Relaxed structures: Fm-3m SrO(100) on C2/c BiVO4(010)

2 cells of SrO(100) on 1 of BiVO4(010), with [010] along [001]; the film is strained by −0.6% and −0.8% in the plane and +0.6% along its normal. The learned potential PET-MAD placed the film on the substrate, for up to three pairs of terminations. DFT then relaxed up to 6 Å on each side of the interface, with the rest of the substrate held and the rest of the film rigid, and the same atoms of each slab alone.

The interface (8 Bi, 46 O, 14 Sr and 8 V atoms), relaxed in r2SCAN+rVV10:
76
Lattice="5.1104 0 0 0.0016 5.1177 0 0 0 53.76" pbc="T T F"
O 2.017 1.145 7.055
O 0.517 3.979 7.06
V 1.276 0.001 7.997
Bi 3.841 2.563 8.031
O 5.075 0.831 8.903
O 2.606 4.291 8.884
O 2.585 1.801 9.843
O 5.09 3.321 9.836
V 1.279 2.558 10.738
Bi 3.837 5.117 10.741
O 0.594 1.327 11.684
O 1.96 3.794 11.678
O 3.12 1.288 12.786
O 4.547 3.829 12.786
Bi 1.278 0 13.703
V 3.834 2.559 13.708
O 0 1.835 14.624
O 2.557 3.282 14.624
O 2.556 0.724 15.663
O 0.001 4.394 15.663
V 3.833 0 16.579
Bi 1.278 2.559 16.584
O 4.546 1.271 17.501
O 3.121 3.847 17.501
O 1.991 1.271 18.568
O 0.566 3.847 18.568
V 1.278 0 19.49
Bi 3.834 2.559 19.485
O 0.001 0.724 20.406
O 2.556 4.394 20.406
O 2.555 1.835 21.445
O 0.001 3.282 21.445
Bi 3.833 0 22.366
V 1.278 2.559 22.361
O 0.565 1.288 23.283
O 1.992 3.83 23.283
O 3.136 1.327 24.333
O 4.58 3.834 24.329
Bi 1.189 5.067 25.231
V 3.8 2.577 25.281
O 2.463 3.252 26.145
O 4.967 1.776 26.253
O 4.943 4.312 26.945
O 2.377 0.707 27.605
V 3.844 4.953 28.066
Bi 1.206 2.445 28.279
O 3.328 3.578 28.916
O 4.827 0.834 29.053
O 1.25 2.471 30.659
Sr 3.769 2.417 31.076
Sr 1.181 5.01 31.077
O 3.669 5.018 31.454
O 1.171 5.019 33.722
Sr 1.194 2.458 33.782
O 3.753 2.455 33.76
Sr 3.735 5.012 33.773
O 1.183 2.463 36.342
Sr 3.739 2.463 36.342
Sr 1.184 5.022 36.342
O 3.74 5.022 36.342
Sr 1.183 2.463 38.931
O 3.739 2.463 38.931
O 1.184 5.022 38.931
Sr 3.74 5.022 38.931
O 1.183 2.463 41.521
Sr 3.739 2.463 41.521
Sr 1.184 5.022 41.521
O 3.74 5.022 41.521
Sr 1.184 2.463 44.11
O 3.737 2.462 44.108
O 1.183 5.02 44.108
Sr 3.74 5.022 44.11
O 1.182 2.456 46.598
O 3.738 5.015 46.598
Sr 3.738 2.461 46.671
Sr 1.183 5.019 46.671

The strained slab of Fm-3m SrO(100) alone (14 O and 14 Sr atoms), relaxed in r2SCAN+rVV10:
28
Lattice="5.1104 0 0 0.0016 5.1177 0 0 0 28.8" pbc="T T F"
O 1.163 2.546 6.737
Sr 3.719 2.547 6.677
Sr 1.164 5.106 6.677
O 3.72 5.104 6.737
Sr 1.164 2.548 9.232
O 3.719 2.547 9.206
O 1.164 5.106 9.206
Sr 3.72 5.107 9.232
O 1.164 2.549 11.81
Sr 3.719 2.549 11.81
Sr 1.165 5.108 11.81
O 3.72 5.108 11.81
Sr 1.164 2.549 14.4
O 3.719 2.549 14.4
O 1.165 5.108 14.4
Sr 3.72 5.108 14.4
O 1.164 2.549 16.99
Sr 3.719 2.549 16.99
Sr 1.165 5.108 16.99
O 3.72 5.108 16.99
Sr 1.165 2.549 19.579
O 3.718 2.547 19.576
O 1.163 5.106 19.576
Sr 3.721 5.108 19.579
O 1.163 2.541 22.067
Sr 3.718 2.546 22.14
Sr 1.164 5.105 22.14
O 3.719 5.1 22.067

The interface (8 Bi, 46 O, 14 Sr and 8 V atoms), relaxed in r2SCAN+rVV10:
76
Lattice="5.1104 0 0 0.0016 5.1177 0 0 0 53.76" pbc="T T F"
O 2.406 1.825 6.817
O 0.123 3.327 6.846
V 1.275 2.559 7.773
Bi 3.843 5.098 7.804
O 0.452 1.229 8.659
O 2.111 3.873 8.67
O 3.075 1.259 9.615
O 4.592 3.86 9.616
Bi 1.28 0.001 10.519
V 3.83 2.558 10.515
O 5.068 1.871 11.455
O 2.597 3.245 11.46
O 2.556 0.724 12.547
O 0.001 4.394 12.547
V 3.833 0 13.463
Bi 1.278 2.559 13.468
O 4.546 1.271 14.385
O 3.121 3.847 14.385
O 1.991 1.271 15.452
O 0.566 3.847 15.452
V 1.278 0 16.374
Bi 3.834 2.559 16.369
O 0.001 0.724 17.29
O 2.556 4.394 17.29
O 2.555 1.835 18.329
O 0.001 3.282 18.329
Bi 3.833 0 19.25
V 1.278 2.559 19.245
O 0.565 1.288 20.167
O 1.992 3.83 20.167
O 3.12 1.288 21.235
O 4.547 3.829 21.235
Bi 1.278 0 22.151
V 3.834 2.559 22.156
O 0 1.835 23.072
O 2.557 3.282 23.072
O 2.594 0.692 24.175
O 5.075 4.426 24.171
V 3.837 0.005 25.119
Bi 1.277 2.565 25.07
O 4.586 1.321 26.008
O 3.072 3.82 26.019
O 0.446 3.843 26.949
O 2.1 1.313 26.989
Bi 3.831 2.584 27.827
V 1.271 0.006 27.861
O 0.117 0.77 28.801
O 2.402 4.312 28.801
Sr 5.018 1.185 31.377
Sr 2.443 3.788 31.376
O 2.478 1.26 31.482
O 4.985 3.713 31.455
Sr 2.458 1.217 33.968
O 5.016 1.195 33.963
O 2.449 3.782 33.962
Sr 5.006 3.759 33.963
O 2.454 1.209 36.548
Sr 5.01 1.209 36.548
Sr 2.455 3.768 36.548
O 5.01 3.768 36.548
Sr 2.454 1.209 39.138
O 5.01 1.209 39.138
O 2.455 3.768 39.138
Sr 5.01 3.768 39.138
O 2.454 1.209 41.728
Sr 5.01 1.209 41.728
Sr 2.455 3.768 41.728
O 5.01 3.768 41.728
Sr 2.455 1.209 44.317
O 5.008 1.208 44.314
O 2.453 3.767 44.314
Sr 5.011 3.768 44.317
O 2.453 1.202 46.805
O 5.009 3.761 46.805
Sr 5.008 1.207 46.878
Sr 2.454 3.766 46.878
